Relaxed surfaces of In3GaP4 (P-43m)

Miller indices refer to the conventional cell with roughly a = 5.8 Å. A slab's termination, or an adsorbate's site, needn't be the most stable one. Unless it was free, the lattice is the bulk crystal's, which may come from another functional.

A (100) slab with H added as an adsorbate (2 Ga, 1 H, 6 In and 8 P atoms, net moment 1 μB), relaxed in RPBE with the first 11 atoms held:
17
Lattice="5.9016 0 0 0 5.9016 0 0 0 26.1433" pbc="T T F"
In 2.951 0 7.026
P 4.744 1.594 7.354
P 1.158 4.307 7.354
In 2.951 2.951 8.829
Ga 0 0 8.875
P 1.425 1.41 10.284
P 4.477 4.492 10.284
In 2.951 0 11.836
In 0 2.951 11.807
P 4.492 1.425 13.359
P 1.41 4.477 13.359
Ga 5.827 5.822 14.742
In 3.054 3.044 14.811
P 1.283 1.506 16.049
P 4.284 4.797 16.292
H 2.031 0.695 16.953
In 5.746 3.107 17.575

A (100) slab with H added as an adsorbate (2 Ga, 1 H, 6 In and 8 P atoms, net moment 0.3 μB), relaxed in RPBE with the first 11 atoms held:
17
Lattice="5.9016 0 0 0 5.9016 0 0 0 26.1433" pbc="T T F"
In 2.951 0 7.026
P 4.744 1.594 7.354
P 1.158 4.307 7.354
In 2.951 2.951 8.829
Ga 0 0 8.875
P 1.425 1.41 10.284
P 4.477 4.492 10.284
In 2.951 0 11.836
In 0 2.951 11.807
P 4.492 1.425 13.359
P 1.41 4.477 13.359
Ga 5.9 0.002 14.772
In 2.945 2.941 14.828
P 1.483 1.285 16.209
P 4.424 4.592 16.196
In 0.057 2.992 17.479
H 0.163 3.079 19.221

A (100) slab (2 Ga, 6 In and 8 P atoms), relaxed in RPBE with the first 11 atoms held:
16
Lattice="5.9016 0 0 0 5.9016 0 0 0 26.1433" pbc="T T F"
In 2.951 0 7.026
P 4.744 1.594 7.354
P 1.158 4.307 7.354
In 2.951 2.951 8.829
Ga 0 0 8.875
P 1.425 1.41 10.284
P 4.477 4.492 10.284
In 2.951 0 11.836
In 0 2.951 11.807
P 4.492 1.425 13.359
P 1.41 4.477 13.359
Ga 0 0.007 14.765
In 2.957 2.954 14.81
P 1.592 1.163 16.286
P 4.309 4.746 16.285
In 0.003 2.957 16.608
